Relaxed surfaces of As3Rh20P8 (P4/mmm)

Miller indices refer to the conventional cell with roughly a = 3.9 Å, c = 30.4 Å. A slab's termination, or an adsorbate's site, needn't be the most stable one. Unless it was free, the lattice is the bulk crystal's, which may come from another functional.

A (112) slab (12 As, 32 P and 80 Rh atoms), relaxed in r2SCAN with the first 53 atoms held:
124
Lattice="5.5283 0 0 0 30.8015 0 0 0 26.7" pbc="T T F"
P 0 25.317 11.15
Rh 1.382 18.299 11.275
Rh 4.146 18.299 11.275
P 0 11.132 11.372
Rh 1.382 4.126 11.499
Rh 4.146 4.126 11.499
As 2.764 28.048 11.649
Rh 1.382 20.998 11.767
Rh 4.146 20.998 11.767
As 2.764 13.912 11.879
Rh 1.382 6.827 11.992
Rh 4.146 6.827 11.992
As 2.764 30.579 12.11
Rh 1.382 23.699 12.26
Rh 4.146 23.699 12.26
P 0 16.693 12.387
Rh 1.382 9.525 12.484
Rh 4.146 9.525 12.484
P 0 2.508 12.608
Rh 1.382 26.416 12.756
Rh 4.146 26.416 12.756
P 2.764 19.399 12.88
Rh 1.382 12.219 12.975
Rh 4.146 12.219 12.975
P 2.764 5.221 13.104
P 0 22.108 13.375
Rh 1.382 15.11 13.503
Rh 4.146 15.11 13.503
P 0 7.93 13.598
Rh 1.382 0.913 13.722
Rh 4.146 0.913 13.722
P 2.764 24.821 13.87
Rh 1.382 17.803 13.994
Rh 4.146 17.803 13.994
P 2.764 10.636 14.091
Rh 1.382 3.629 14.218
Rh 4.146 3.629 14.218
As 0 27.552 14.368
Rh 1.382 20.502 14.486
Rh 4.146 20.502 14.486
As 0 13.416 14.599
Rh 1.382 6.331 14.711
Rh 4.146 6.331 14.711
As 0 30.082 14.83
Rh 1.382 23.203 14.979
Rh 4.146 23.203 14.979
P 2.764 16.196 15.106
Rh 1.382 9.029 15.203
Rh 4.146 9.029 15.203
P 2.764 2.012 15.328
Rh 1.382 25.92 15.475
Rh 4.146 25.92 15.475
P 0 18.903 15.6
P 0 3.438 7.545
P 2.764 20.291 7.823
Rh 1.415 16.102 8.171
Rh 4.113 16.102 8.171
Rh 1.432 1.906 8.349
Rh 4.096 1.906 8.349
P 0 8.87 8.537
Rh 1.357 18.727 8.601
Rh 4.171 18.727 8.601
P 2.764 25.689 8.707
Rh 1.401 4.637 8.851
Rh 4.127 4.637 8.851
As 0 28.513 8.937
As 0 14.354 9.097
Rh 1.363 21.488 9.108
Rh 4.165 21.488 9.108
Rh 1.405 7.299 9.326
Rh 4.123 7.299 9.326
As 0 0.227 9.364
Rh 1.366 24.167 9.606
Rh 4.162 24.167 9.606
P 2.764 17.145 9.68
Rh 1.405 10.057 9.828
Rh 4.123 10.057 9.828
P 2.764 2.995 9.916
Rh 1.372 26.934 10.014
Rh 4.157 26.934 10.014
P 0 19.885 10.143
Rh 1.376 12.729 10.276
Rh 4.152 12.729 10.276
P 0 5.727 10.376
P 2.764 22.598 10.651
Rh 1.368 15.589 10.784
Rh 4.16 15.589 10.784
P 2.764 8.44 10.861
Rh 1.37 1.386 11.015
Rh 4.158 1.386 11.015
Rh 1.394 11.74 15.712
Rh 4.134 11.74 15.712
P 0 4.705 15.842
P 2.764 21.611 16.113
P 2.764 7.419 16.315
Rh 1.411 14.57 16.273
Rh 4.117 14.57 16.273
Rh 1.373 0.434 16.4
Rh 4.155 0.434 16.4
Rh 1.401 17.334 16.649
Rh 4.127 17.334 16.649
P 0 24.327 16.568
P 0 10.131 16.806
Rh 1.358 3.095 16.882
Rh 4.171 3.095 16.882
Rh 1.4 20 17.145
Rh 4.128 20 17.145
As 2.764 27.037 17.128
Rh 1.362 5.848 17.372
Rh 4.166 5.848 17.372
As 2.764 12.897 17.445
P 0 15.817 17.527
As 2.764 29.724 17.465
Rh 1.406 22.75 17.659
Rh 4.122 22.75 17.659
Rh 1.363 8.489 17.852
Rh 4.165 8.489 17.852
Rh 1.326 25.384 18.096
Rh 4.203 25.384 18.096
P 2.764 4.279 18.172
Rh 1.338 11.195 18.391
Rh 4.191 11.195 18.391
P 0 21.19 18.444
P 2.764 9.655 19.186
